Relaxed surfaces of Ni4SnGe (Pmn21)

Miller indices refer to the conventional cell with roughly a = 3.9 Å, b = 5.3 Å, c = 7.4 Å. A slab's termination, or an adsorbate's site, needn't be the most stable one. Unless it was free, the lattice is the bulk crystal's, which may come from another functional.

A (010) slab (8 Ge, 32 Ni and 8 Sn atoms), relaxed in r2SCAN with the first 25 atoms held:
48
Lattice="7.408 0 0 0 7.7747 0 0 0 24.8149" pbc="T T F"
Ni 5.255 0 6.393
Sn 2.807 0 6.605
Sn 6.523 2.107 6.682
Sn 3.195 3.887 6.737
Sn 6.523 5.667 6.682
Ni 0.701 3.887 7.027
Ni 0.375 0 7.066
Ni 4.238 1.851 7.732
Ni 4.238 5.924 7.732
Ni 1.77 1.929 8.167
Ni 1.77 5.845 8.167
Ni 5.846 3.887 8.621
Ni 5.838 0 8.72
Ge 0.887 0 9.296
Ge 0.887 3.887 9.296
Ni 3.315 0 9.403
Ni 3.315 3.887 9.403
Ni 7.019 1.944 9.882
Ni 7.019 5.831 9.882
Ge 4.591 1.944 9.989
Ge 4.591 5.831 9.989
Ni 2.111 1.944 10.635
Ni 2.111 5.831 10.635
Ni 5.399 0 11.157
Ni 5.399 3.887 11.157
Ni 0.631 0 11.535
Ni 0.583 3.887 11.559
Sn 3.069 0 12.118
Sn 3.007 3.887 12.223
Sn 6.731 1.901 12.46
Sn 6.731 5.874 12.46
Ni 4.314 1.924 13.188
Ni 4.314 5.851 13.188
Ni 1.7 1.821 13.279
Ni 1.7 5.953 13.279
Ni 5.822 3.887 13.738
Ni 5.853 0 14.134
Ni 3.459 0 14.679
Ni 3.526 3.887 14.732
Ge 1.04 0 15.029
Ni 7.148 1.977 14.994
Ni 7.148 5.797 14.994
Ge 4.746 1.906 15.512
Ge 0.992 3.887 15.548
Ge 4.746 5.869 15.512
Ni 2.333 1.966 15.574
Ni 2.333 5.808 15.574
Ni 5.924 3.887 16.054

A (010) slab with H added as an adsorbate (8 Ge, 1 H, 32 Ni and 8 Sn atoms), relaxed in r2SCAN with the first 25 atoms held:
49
Lattice="7.408 0 0 0 7.7747 0 0 0 24.8149" pbc="T T F"
Ni 5.876 3.887 6.296
Ni 2.294 1.954 6.738
Ni 2.294 5.821 6.738
Ge 0.956 3.887 6.784
Ge 4.696 1.931 6.966
Ge 4.696 5.843 6.966
Ge 1.012 0 7.317
Ni 7.12 1.973 7.334
Ni 7.12 5.802 7.334
Ni 3.429 0 7.712
Ni 3.397 3.887 7.701
Ni 5.821 0 8.284
Ni 5.738 3.887 8.584
Ni 1.688 1.869 9.038
Ni 1.688 5.906 9.038
Ni 4.284 1.944 9.343
Ni 4.284 5.831 9.343
Sn 6.716 1.944 9.858
Sn 6.716 5.831 9.858
Sn 3.012 0 10.22
Sn 3.012 3.887 10.22
Ni 0.58 0 10.734
Ni 0.58 3.887 10.734
Ni 5.399 0 11.157
Ni 5.399 3.887 11.157
Ni 2.133 1.957 11.666
Ni 2.106 5.816 11.729
Ge 4.595 1.942 12.424
Ni 6.994 1.95 12.386
Ge 4.59 5.831 12.383
Ni 6.983 5.826 12.422
Ge 0.829 0.01 13.033
Ge 0.85 3.879 13.014
Ni 3.312 3.888 13.014
Ni 3.253 7.769 13
Ni 5.795 0.023 13.592
Ni 5.827 3.873 13.704
Ni 1.824 1.943 14.078
Ni 1.651 5.83 14.194
Ni 4.208 5.909 14.628
Ni 4.247 1.894 14.667
Ni 0.27 0.397 15.295
Ni 0.527 3.69 15.309
H 0.861 2.021 15.395
Sn 6.655 5.813 15.417
Sn 3.07 3.931 15.652
Sn 2.756 7.746 15.705
Ni 5.231 0.038 15.927
Sn 6.105 2.338 16.289

A (010) slab with H added as an adsorbate (8 Ge, 1 H, 32 Ni and 8 Sn atoms), relaxed in r2SCAN with the first 25 atoms held:
49
Lattice="7.408 0 0 0 7.7747 0 0 0 24.8149" pbc="T T F"
Ni 5.876 3.887 6.296
Ni 2.294 1.954 6.738
Ni 2.294 5.821 6.738
Ge 0.956 3.887 6.784
Ge 4.696 1.931 6.966
Ge 4.696 5.843 6.966
Ge 1.012 0 7.317
Ni 7.12 1.973 7.334
Ni 7.12 5.802 7.334
Ni 3.429 0 7.712
Ni 3.397 3.887 7.701
Ni 5.821 0 8.284
Ni 5.738 3.887 8.584
Ni 1.688 1.869 9.038
Ni 1.688 5.906 9.038
Ni 4.284 1.944 9.343
Ni 4.284 5.831 9.343
Sn 6.716 1.944 9.858
Sn 6.716 5.831 9.858
Sn 3.012 0 10.22
Sn 3.012 3.887 10.22
Ni 0.58 0 10.734
Ni 0.58 3.887 10.734
Ni 5.399 0 11.157
Ni 5.399 3.887 11.157
Ni 2.156 1.96 11.726
Ni 2.156 5.815 11.726
Ge 4.613 1.945 12.405
Ni 7.026 1.947 12.405
Ge 4.613 5.83 12.405
Ni 7.026 5.827 12.405
Ni 3.311 0 13.017
Ge 0.929 3.887 12.974
Ge 0.878 0 13.054
Ni 3.334 3.887 13.093
Ni 5.88 0 13.595
Ni 5.869 3.887 13.629
Ni 1.786 1.895 14.19
Ni 1.786 5.879 14.19
Ni 4.254 1.854 14.663
Ni 4.254 5.92 14.663
Ni 0.816 3.887 15.25
Ni 0.461 0 15.434
Sn 6.593 2.13 15.456
Sn 6.593 5.644 15.456
Sn 3.268 3.887 15.747
Sn 2.915 0 15.804
Ni 5.417 0 16.016
H 6.871 0 16.747

A (010) slab with H added as an adsorbate (8 Ge, 1 H, 32 Ni and 8 Sn atoms), relaxed in r2SCAN with the first 25 atoms held:
49
Lattice="7.408 0 0 0 7.7747 0 0 0 24.8149" pbc="T T F"
Ni 5.255 0 6.393
Sn 2.807 0 6.605
Sn 6.523 2.107 6.682
Sn 3.195 3.887 6.737
Sn 6.523 5.667 6.682
Ni 0.701 3.887 7.027
Ni 0.375 0 7.066
Ni 4.238 1.851 7.732
Ni 4.238 5.924 7.732
Ni 1.77 1.929 8.167
Ni 1.77 5.845 8.167
Ni 5.846 3.887 8.621
Ni 5.838 0 8.72
Ge 0.887 0 9.296
Ge 0.887 3.887 9.296
Ni 3.315 0 9.403
Ni 3.315 3.887 9.403
Ni 7.019 1.944 9.882
Ni 7.019 5.831 9.882
Ge 4.591 1.944 9.989
Ge 4.591 5.831 9.989
Ni 2.111 1.944 10.635
Ni 2.111 5.831 10.635
Ni 5.399 0 11.157
Ni 5.399 3.887 11.157
Ni 0.635 0.005 11.528
Ni 0.58 3.87 11.564
Sn 3.043 0.019 12.125
Sn 3.022 3.883 12.178
Sn 6.76 5.88 12.445
Sn 6.747 1.873 12.49
Ni 4.342 1.908 13.136
Ni 4.335 5.84 13.093
Ni 1.686 1.958 13.325
Ni 1.72 5.924 13.297
Ni 5.888 3.891 13.72
Ni 5.914 7.737 14.157
Ni 3.487 7.698 14.636
Ni 3.594 3.818 14.683
Ni 7.193 5.715 14.979
Ni 7.187 1.947 15.14
Ge 1.057 7.718 15.079
Ge 1.166 3.843 15.15
Ge 4.805 5.794 15.426
Ge 4.734 1.797 15.459
Ni 2.393 1.868 15.599
Ni 2.411 5.775 15.577
Ni 5.859 3.758 16.078
H 6.921 2.634 16.573

A (010) slab with H added as an adsorbate (8 Ge, 1 H, 32 Ni and 8 Sn atoms), relaxed in r2SCAN with the first 25 atoms held:
49
Lattice="7.408 0 0 0 7.7747 0 0 0 24.8149" pbc="T T F"
Ni 5.876 3.887 6.296
Ni 2.294 1.954 6.738
Ni 2.294 5.821 6.738
Ge 0.956 3.887 6.784
Ge 4.696 1.931 6.966
Ge 4.696 5.843 6.966
Ge 1.012 0 7.317
Ni 7.12 1.973 7.334
Ni 7.12 5.802 7.334
Ni 3.429 0 7.712
Ni 3.397 3.887 7.701
Ni 5.821 0 8.284
Ni 5.738 3.887 8.584
Ni 1.688 1.869 9.038
Ni 1.688 5.906 9.038
Ni 4.284 1.944 9.343
Ni 4.284 5.831 9.343
Sn 6.716 1.944 9.858
Sn 6.716 5.831 9.858
Sn 3.012 0 10.22
Sn 3.012 3.887 10.22
Ni 0.58 0 10.734
Ni 0.58 3.887 10.734
Ni 5.399 0 11.157
Ni 5.399 3.887 11.157
Ni 2.107 1.95 11.717
Ni 2.107 5.825 11.717
Ge 4.58 1.942 12.368
Ni 6.974 1.948 12.416
Ge 4.58 5.832 12.368
Ni 6.974 5.827 12.416
Ge 0.829 0 13.013
Ni 3.258 0 13.012
Ge 0.848 3.887 12.997
Ni 3.294 3.887 12.991
Ni 5.777 0 13.63
Ni 5.813 3.887 13.707
Ni 1.71 1.935 14.171
Ni 1.71 5.84 14.171
Ni 4.179 1.87 14.605
Ni 4.179 5.905 14.605
Ni 0.354 0 15.264
Ni 0.608 3.887 15.273
Sn 6.466 2.078 15.645
Sn 3.094 3.887 15.616
Sn 6.466 5.697 15.645
Sn 2.775 0 15.739
Ni 5.187 0 16.017
H 4.881 0 17.456

A (010) slab (8 Ge, 32 Ni and 8 Sn atoms), relaxed in r2SCAN with the first 25 atoms held:
48
Lattice="7.408 0 0 0 7.7747 0 0 0 24.8149" pbc="T T F"
Ni 5.876 3.887 6.296
Ni 2.294 1.954 6.738
Ni 2.294 5.821 6.738
Ge 0.956 3.887 6.784
Ge 4.696 1.931 6.966
Ge 4.696 5.843 6.966
Ge 1.012 0 7.317
Ni 7.12 1.973 7.334
Ni 7.12 5.802 7.334
Ni 3.429 0 7.712
Ni 3.397 3.887 7.701
Ni 5.821 0 8.284
Ni 5.738 3.887 8.584
Ni 1.688 1.869 9.038
Ni 1.688 5.906 9.038
Ni 4.284 1.944 9.343
Ni 4.284 5.831 9.343
Sn 6.716 1.944 9.858
Sn 6.716 5.831 9.858
Sn 3.012 0 10.22
Sn 3.012 3.887 10.22
Ni 0.58 0 10.734
Ni 0.58 3.887 10.734
Ni 5.399 0 11.157
Ni 5.399 3.887 11.157
Ni 2.137 1.957 11.721
Ni 2.137 5.817 11.721
Ge 4.608 1.947 12.413
Ni 7.001 1.945 12.414
Ge 4.608 5.828 12.411
Ni 7.001 5.829 12.414
Ge 0.871 -0.001 13.004
Ni 3.29 -0.001 13.019
Ge 0.883 3.887 12.986
Ni 3.323 3.888 13.047
Ni 5.824 7.774 13.609
Ni 5.859 3.888 13.702
Ni 1.741 1.926 14.174
Ni 1.741 5.848 14.174
Ni 4.197 1.869 14.661
Ni 4.197 5.905 14.659
Ni 0.359 7.772 15.242
Ni 0.666 3.888 15.253
Sn 6.508 2.101 15.651
Sn 3.137 3.888 15.691
Sn 6.505 5.671 15.657
Sn 2.776 7.774 15.766
Ni 5.229 0 15.945

A (010) slab with Cl added as an adsorbate (1 Cl, 8 Ge, 32 Ni and 8 Sn atoms), relaxed in r2SCAN with the first 25 atoms held:
49
Lattice="7.408 0 0 0 7.7747 0 0 0 24.8149" pbc="T T F"
Ni 5.255 0 6.393
Sn 2.807 0 6.605
Sn 6.523 2.107 6.682
Sn 3.195 3.887 6.737
Sn 6.523 5.667 6.682
Ni 0.701 3.887 7.027
Ni 0.375 0 7.066
Ni 4.238 1.851 7.732
Ni 4.238 5.924 7.732
Ni 1.77 1.929 8.167
Ni 1.77 5.845 8.167
Ni 5.846 3.887 8.621
Ni 5.838 0 8.72
Ge 0.887 0 9.296
Ge 0.887 3.887 9.296
Ni 3.315 0 9.403
Ni 3.315 3.887 9.403
Ni 7.019 1.944 9.882
Ni 7.019 5.831 9.882
Ge 4.591 1.944 9.989
Ge 4.591 5.831 9.989
Ni 2.111 1.944 10.635
Ni 2.111 5.831 10.635
Ni 5.399 0 11.157
Ni 5.399 3.887 11.157
Ni 0.568 3.933 11.532
Ni 0.588 7.751 11.561
Sn 3.015 3.891 11.989
Sn 3.016 7.738 12.149
Sn 6.832 1.975 12.509
Sn 6.678 5.828 12.509
Ni 4.378 1.95 12.9
Ni 4.283 5.817 13.212
Ni 1.691 5.73 13.253
Ni 1.818 1.889 13.459
Ni 5.908 0.04 14.034
Ni 5.878 3.973 14.309
Ni 3.324 3.81 14.356
Ni 3.539 0.113 14.657
Ni 7.26 1.917 15.037
Ge 0.998 3.946 14.967
Ni 7.288 5.993 15.034
Ge 4.867 1.963 15.229
Ge 1.278 0.072 15.258
Ni 2.535 5.793 15.497
Ge 4.919 5.995 15.466
Ni 2.43 2.138 15.854
Ni 4.33 3.915 16.428
Cl 2.879 3.128 17.84

A (010) slab with Cl added as an adsorbate (1 Cl, 8 Ge, 32 Ni and 8 Sn atoms), relaxed in r2SCAN with the first 25 atoms held:
49
Lattice="7.408 0 0 0 7.7747 0 0 0 24.8149" pbc="T T F"
Ni 5.255 0 6.393
Sn 2.807 0 6.605
Sn 6.523 2.107 6.682
Sn 3.195 3.887 6.737
Sn 6.523 5.667 6.682
Ni 0.701 3.887 7.027
Ni 0.375 0 7.066
Ni 4.238 1.851 7.732
Ni 4.238 5.924 7.732
Ni 1.77 1.929 8.167
Ni 1.77 5.845 8.167
Ni 5.846 3.887 8.621
Ni 5.838 0 8.72
Ge 0.887 0 9.296
Ge 0.887 3.887 9.296
Ni 3.315 0 9.403
Ni 3.315 3.887 9.403
Ni 7.019 1.944 9.882
Ni 7.019 5.831 9.882
Ge 4.591 1.944 9.989
Ge 4.591 5.831 9.989
Ni 2.111 1.944 10.635
Ni 2.111 5.831 10.635
Ni 5.399 0 11.157
Ni 5.399 3.887 11.157
Ni 0.618 0 11.537
Ni 0.585 3.887 11.546
Sn 3.045 0 12.105
Sn 3.004 3.887 12.173
Sn 6.75 1.916 12.463
Sn 6.75 5.858 12.463
Ni 4.326 1.93 13.09
Ni 4.326 5.845 13.09
Ni 1.718 1.852 13.31
Ni 1.718 5.923 13.31
Ni 5.819 3.887 13.811
Ni 5.878 0 14.125
Ni 3.488 0 14.625
Ni 3.482 3.887 14.661
Ge 1.054 0 15.034
Ni 7.182 1.989 14.981
Ni 7.182 5.786 14.981
Ge 4.778 1.964 15.417
Ge 1.084 3.887 15.383
Ge 4.778 5.811 15.417
Ni 2.381 1.935 15.598
Ni 2.381 5.839 15.598
Ni 6.034 3.887 16.182
Cl 6.343 3.887 18.25

A (010) slab with Cl added as an adsorbate (1 Cl, 8 Ge, 32 Ni and 8 Sn atoms), relaxed in r2SCAN with the first 25 atoms held:
49
Lattice="7.408 0 0 0 7.7747 0 0 0 24.8149" pbc="T T F"
Ni 5.876 3.887 6.296
Ni 2.294 1.954 6.738
Ni 2.294 5.821 6.738
Ge 0.956 3.887 6.784
Ge 4.696 1.931 6.966
Ge 4.696 5.843 6.966
Ge 1.012 0 7.317
Ni 7.12 1.973 7.334
Ni 7.12 5.802 7.334
Ni 3.429 0 7.712
Ni 3.397 3.887 7.701
Ni 5.821 0 8.284
Ni 5.738 3.887 8.584
Ni 1.688 1.869 9.038
Ni 1.688 5.906 9.038
Ni 4.284 1.944 9.343
Ni 4.284 5.831 9.343
Sn 6.716 1.944 9.858
Sn 6.716 5.831 9.858
Sn 3.012 0 10.22
Sn 3.012 3.887 10.22
Ni 0.58 0 10.734
Ni 0.58 3.887 10.734
Ni 5.399 0 11.157
Ni 5.399 3.887 11.157
Ni 2.088 1.951 11.717
Ni 2.088 5.823 11.717
Ge 4.572 1.945 12.347
Ge 4.572 5.83 12.347
Ni 6.966 1.946 12.429
Ni 6.966 5.829 12.429
Ge 0.829 0 12.997
Ni 3.265 0 12.953
Ge 0.839 3.887 12.994
Ni 3.281 3.887 12.977
Ni 5.769 0 13.683
Ni 5.783 3.887 13.704
Ni 1.715 1.934 14.176
Ni 1.715 5.84 14.176
Ni 4.172 1.854 14.593
Ni 4.172 5.921 14.593
Ni 0.352 0 15.249
Ni 0.652 3.887 15.272
Sn 6.481 2.084 15.56
Sn 3.146 3.887 15.62
Sn 6.481 5.69 15.56
Sn 2.755 0 15.682
Ni 5.202 0 16.068
Cl 4.098 0 18.006

A (010) slab (8 Ge, 32 Ni and 8 Sn atoms), relaxed in r2SCAN with the first 25 atoms held:
48
Lattice="7.408 0 0 0 7.7747 0 0 0 24.8149" pbc="T T F"
Ni 5.255 0 6.393
Sn 2.807 0 6.605
Sn 6.523 2.107 6.682
Sn 3.195 3.887 6.737
Sn 6.523 5.667 6.682
Ni 0.701 3.887 7.027
Ni 0.375 0 7.066
Ni 4.238 1.851 7.732
Ni 4.238 5.924 7.732
Ni 1.77 1.929 8.167
Ni 1.77 5.845 8.167
Ni 5.846 3.887 8.621
Ni 5.838 0 8.72
Ge 0.887 0 9.296
Ge 0.887 3.887 9.296
Ni 3.315 0 9.403
Ni 3.315 3.887 9.403
Ni 7.019 1.944 9.882
Ni 7.019 5.831 9.882
Ge 4.591 1.944 9.989
Ge 4.591 5.831 9.989
Ni 2.111 1.944 10.635
Ni 2.111 5.831 10.635
Ni 5.399 0 11.157
Ni 5.399 3.887 11.157
Ni 0.576 3.892 11.539
Ni 0.6 7.774 11.56
Sn 3.019 3.884 12
Sn 3.027 7.773 12.161
Sn 6.748 1.955 12.494
Sn 6.741 5.824 12.497
Ni 4.336 1.958 13.093
Ni 4.331 5.82 13.1
Ni 1.736 1.949 13.319
Ni 1.733 5.801 13.306
Ni 5.883 0.006 14.057
Ni 5.898 3.89 14.19
Ni 3.321 3.89 14.374
Ni 3.527 0.009 14.686
Ni 7.238 1.873 15.015
Ni 7.24 5.906 15.01
Ge 1.003 3.889 15.096
Ge 1.231 0.003 15.194
Ge 4.855 1.926 15.406
Ge 4.861 5.867 15.408
Ni 2.468 2.054 15.636
Ni 2.471 5.731 15.624
Ni 4.161 3.897 16.455

A (120) slab (8 Ge, 32 Ni and 8 Sn atoms), relaxed in r2SCAN:
48
Lattice="7.408 0 0 0 9.3911 0 0 0 21.6118" pbc="T T F"
Sn 0.809 0.039 6.978
Ge 2.742 4.777 7.234
Ni 2.022 2.473 7.475
Ni 0.402 4.619 7.504
Ni 1.513 6.968 7.455
Sn 4.454 1.821 7.578
Ni 3.219 9.033 7.566
Ge 6.479 6.579 7.657
Ni 6.908 1.994 7.849
Ni 5.264 4.274 7.843
Ni 4.068 6.631 7.868
Ni 5.783 8.886 7.908
Ni 1.59 0.795 9.493
Sn 0.747 3.28 9.541
Ni 1.905 5.664 9.498
Ni 0.351 7.906 9.454
Ge 2.762 7.901 9.455
Ni 3.198 2.783 9.732
Ni 6.738 5.386 9.688
Ni 4.159 0.434 9.923
Ge 6.574 0.537 9.902
Ni 5.317 7.489 9.873
Sn 4.274 5.047 10.026
Ni 5.683 2.77 10.053
Sn 0.57 6.48 11.586
Ni 1.979 8.757 11.559
Ge 2.87 1.6 11.71
Ni 0.455 1.702 11.689
Ni 1.613 4.039 11.739
Ni 3.034 6.142 11.924
Ni 6.902 8.745 11.88
Ni 5.294 1.342 12.119
Ni 5.609 5.864 12.114
Sn 4.451 8.248 12.071
Ni 4.055 3.621 12.158
Ge 6.466 3.627 12.157
Ni 2.079 2.642 13.704
Ni 0.364 4.896 13.744
Ni 3.204 0.142 13.763
Ni 1.56 7.254 13.768
Sn 0.75 0.316 14.033
Ni 6.923 2.495 14.046
Ge 2.775 4.949 13.955
Ni 4.106 6.909 14.108
Ni 5.726 9.055 14.137
Ni 5.217 4.56 14.157
Ge 6.446 6.75 14.378
Sn 4.513 2.098 14.634

A (120) slab with H added as an adsorbate (8 Ge, 1 H, 32 Ni and 8 Sn atoms), relaxed in r2SCAN with the first 24 atoms held:
49
Lattice="7.408 0 0 0 9.3911 0 0 0 21.6118" pbc="T T F"
Sn 0.809 0.039 5.728
Ge 2.742 4.777 5.984
Ni 2.022 2.473 6.225
Ni 1.513 6.968 6.205
Sn 4.454 1.821 6.328
Ni 0.402 4.619 6.254
Ni 3.219 9.033 6.316
Ge 6.479 6.579 6.407
Ni 6.908 1.994 6.599
Ni 5.264 4.274 6.593
Ni 4.068 6.631 6.618
Ni 5.783 8.886 6.658
Ni 1.59 0.795 8.243
Ni 1.905 5.664 8.248
Ni 0.351 7.906 8.204
Ge 2.762 7.901 8.205
Sn 0.747 3.28 8.291
Ni 6.738 5.386 8.438
Ni 3.198 2.783 8.482
Ni 5.317 7.489 8.623
Ni 4.159 0.434 8.673
Ge 6.574 0.537 8.652
Ni 5.683 2.77 8.803
Sn 4.274 5.047 8.776
Sn 0.591 6.466 10.333
Ni 1.973 8.773 10.326
Ni 0.448 1.697 10.431
Ge 2.87 1.599 10.458
Ni 1.643 4.027 10.479
Ni 6.884 8.717 10.634
Ni 3.05 6.138 10.696
Ni 5.612 5.896 10.849
Sn 4.427 8.265 10.808
Ni 5.297 1.333 10.862
Ni 4.071 3.616 10.907
Ge 6.479 3.639 10.9
Ni 2.083 2.621 12.443
Ni 0.429 4.828 12.508
Ni 1.546 7.217 12.535
Ni 3.206 0.053 12.651
Ge 2.821 4.951 12.725
Sn 0.733 0.303 12.767
Ni 6.903 2.476 12.786
Ni 5.255 4.585 12.889
Ni 4.169 6.939 12.899
Ni 5.697 9.006 12.932
Ge 6.533 6.703 13.093
Sn 4.488 2.137 13.347
H 4.199 8.471 13.626

A (120) slab with H added as an adsorbate (8 Ge, 1 H, 32 Ni and 8 Sn atoms), relaxed in r2SCAN with the first 24 atoms held:
49
Lattice="7.408 0 0 0 9.3911 0 0 0 21.6118" pbc="T T F"
Sn 0.809 0.039 5.728
Ge 2.742 4.777 5.984
Ni 2.022 2.473 6.225
Ni 1.513 6.968 6.205
Sn 4.454 1.821 6.328
Ni 0.402 4.619 6.254
Ni 3.219 9.033 6.316
Ge 6.479 6.579 6.407
Ni 6.908 1.994 6.599
Ni 5.264 4.274 6.593
Ni 4.068 6.631 6.618
Ni 5.783 8.886 6.658
Ni 1.59 0.795 8.243
Ni 1.905 5.664 8.248
Ni 0.351 7.906 8.204
Ge 2.762 7.901 8.205
Sn 0.747 3.28 8.291
Ni 6.738 5.386 8.438
Ni 3.198 2.783 8.482
Ni 5.317 7.489 8.623
Ni 4.159 0.434 8.673
Ge 6.574 0.537 8.652
Ni 5.683 2.77 8.803
Sn 4.274 5.047 8.776
Sn 0.565 6.481 10.332
Ni 1.978 8.759 10.306
Ni 0.456 1.708 10.442
Ge 2.868 1.599 10.46
Ni 1.599 4.066 10.494
Ni 6.903 8.743 10.637
Ni 3.033 6.161 10.664
Sn 4.453 8.262 10.819
Ni 5.313 1.363 10.856
Ni 4.059 3.626 10.934
Ge 6.489 3.647 10.871
Ni 5.605 5.86 10.873
Ni 2.037 2.643 12.43
Ni 3.147 0.053 12.545
Ni 1.529 7.249 12.518
Ni 0.369 4.89 12.569
Ge 2.79 4.963 12.698
Sn 0.714 0.334 12.798
Ni 6.828 2.498 12.809
Ni 4.132 6.904 12.855
Ni 5.687 9.126 12.884
Ni 5.258 4.53 12.955
Ge 6.475 6.836 13.083
Sn 4.407 2.065 13.348
H 6.79 3.962 13.6

A (120) slab with Cl added as an adsorbate (1 Cl, 8 Ge, 32 Ni and 8 Sn atoms), relaxed in r2SCAN with the first 24 atoms held:
49
Lattice="7.408 0 0 0 9.3911 0 0 0 21.6118" pbc="T T F"
Sn 0.809 0.039 5.728
Ge 2.742 4.777 5.984
Ni 2.022 2.473 6.225
Ni 1.513 6.968 6.205
Sn 4.454 1.821 6.328
Ni 0.402 4.619 6.254
Ni 3.219 9.033 6.316
Ge 6.479 6.579 6.407
Ni 6.908 1.994 6.599
Ni 5.264 4.274 6.593
Ni 4.068 6.631 6.618
Ni 5.783 8.886 6.658
Ni 1.59 0.795 8.243
Ni 1.905 5.664 8.248
Ni 0.351 7.906 8.204
Ge 2.762 7.901 8.205
Sn 0.747 3.28 8.291
Ni 6.738 5.386 8.438
Ni 3.198 2.783 8.482
Ni 5.317 7.489 8.623
Ni 4.159 0.434 8.673
Ge 6.574 0.537 8.652
Ni 5.683 2.77 8.803
Sn 4.274 5.047 8.776
Sn 0.609 6.466 10.316
Ni 1.982 8.79 10.325
Ni 0.455 1.703 10.419
Ge 2.885 1.602 10.469
Ni 1.679 4.024 10.456
Ni 3.065 6.141 10.702
Ni 6.883 8.714 10.652
Ni 5.617 5.926 10.832
Sn 4.424 8.277 10.835
Ni 5.306 1.336 10.895
Ni 4.104 3.62 10.898
Ge 6.511 3.656 10.878
Ni 2.065 2.642 12.441
Ni 0.515 4.796 12.507
Ni 1.582 7.25 12.491
Ni 3.223 0.133 12.662
Sn 0.749 0.331 12.746
Ge 2.883 4.921 12.702
Ni 6.912 2.494 12.779
Ni 5.373 4.606 12.859
Ni 4.211 6.874 12.917
Ni 5.768 8.963 12.948
Ge 6.644 6.696 13.007
Sn 4.476 2.258 13.321
Cl 4.206 8.44 14.548

A (120) slab with Cl added as an adsorbate (1 Cl, 8 Ge, 32 Ni and 8 Sn atoms), relaxed in r2SCAN with the first 24 atoms held:
49
Lattice="7.408 0 0 0 9.3911 0 0 0 21.6118" pbc="T T F"
Sn 0.809 0.039 5.728
Ge 2.742 4.777 5.984
Ni 2.022 2.473 6.225
Ni 1.513 6.968 6.205
Sn 4.454 1.821 6.328
Ni 0.402 4.619 6.254
Ni 3.219 9.033 6.316
Ge 6.479 6.579 6.407
Ni 6.908 1.994 6.599
Ni 5.264 4.274 6.593
Ni 4.068 6.631 6.618
Ni 5.783 8.886 6.658
Ni 1.59 0.795 8.243
Ni 1.905 5.664 8.248
Ni 0.351 7.906 8.204
Ge 2.762 7.901 8.205
Sn 0.747 3.28 8.291
Ni 6.738 5.386 8.438
Ni 3.198 2.783 8.482
Ni 5.317 7.489 8.623
Ni 4.159 0.434 8.673
Ge 6.574 0.537 8.652
Ni 5.683 2.77 8.803
Sn 4.274 5.047 8.776
Ni 1.982 8.773 10.316
Ni 0.453 1.708 10.39
Sn 0.622 6.459 10.363
Ge 2.895 1.579 10.452
Ni 1.685 4.001 10.463
Ni 6.88 8.693 10.576
Ni 3.062 6.107 10.722
Ni 5.317 1.305 10.874
Ni 4.118 3.576 10.886
Ge 6.516 3.656 10.87
Ni 5.618 5.913 10.871
Sn 4.416 8.246 10.854
Ni 2.103 2.581 12.43
Ni 0.493 4.795 12.514
Sn 0.756 0.341 12.641
Ni 1.533 7.224 12.624
Ni 3.242 0.043 12.732
Ge 2.889 4.824 12.677
Ni 6.935 2.49 12.756
Ni 5.346 4.509 12.872
Ni 4.268 6.803 12.935
Ni 5.808 8.986 12.864
Ge 6.6 6.678 13.12
Sn 4.538 2.098 13.366
Cl 2.96 7.825 14.425

A (120) slab with Cl added as an adsorbate (1 Cl, 8 Ge, 32 Ni and 8 Sn atoms), relaxed in r2SCAN with the first 24 atoms held:
49
Lattice="7.408 0 0 0 9.3911 0 0 0 21.6118" pbc="T T F"
Sn 0.809 0.039 5.728
Ge 2.742 4.777 5.984
Ni 2.022 2.473 6.225
Ni 1.513 6.968 6.205
Sn 4.454 1.821 6.328
Ni 0.402 4.619 6.254
Ni 3.219 9.033 6.316
Ge 6.479 6.579 6.407
Ni 6.908 1.994 6.599
Ni 5.264 4.274 6.593
Ni 4.068 6.631 6.618
Ni 5.783 8.886 6.658
Ni 1.59 0.795 8.243
Ni 1.905 5.664 8.248
Ni 0.351 7.906 8.204
Ge 2.762 7.901 8.205
Sn 0.747 3.28 8.291
Ni 6.738 5.386 8.438
Ni 3.198 2.783 8.482
Ni 5.317 7.489 8.623
Ni 4.159 0.434 8.673
Ge 6.574 0.537 8.652
Ni 5.683 2.77 8.803
Sn 4.274 5.047 8.776
Sn 0.563 6.464 10.337
Ni 1.968 8.757 10.338
Ge 2.857 1.586 10.41
Ni 0.454 1.677 10.459
Ni 1.559 4.073 10.499
Ni 6.872 8.701 10.617
Ni 3.042 6.153 10.659
Ni 5.342 1.351 10.825
Sn 4.416 8.269 10.838
Ni 4.034 3.598 10.907
Ge 6.469 3.591 10.92
Ni 5.605 5.802 10.933
Ni 1.981 2.596 12.372
Ni 0.316 4.825 12.58
Ni 1.556 7.098 12.572
Ge 2.753 4.912 12.673
Sn 0.729 0.24 12.761
Ni 6.766 2.352 12.845
Ni 3.122 9.039 12.835
Ni 4.191 6.806 12.86
Ni 5.66 9.11 12.865
Ni 5.109 4.331 12.979
Ge 6.539 6.898 13.005
Sn 4.267 1.862 13.244
Cl 6.751 3.883 14.538
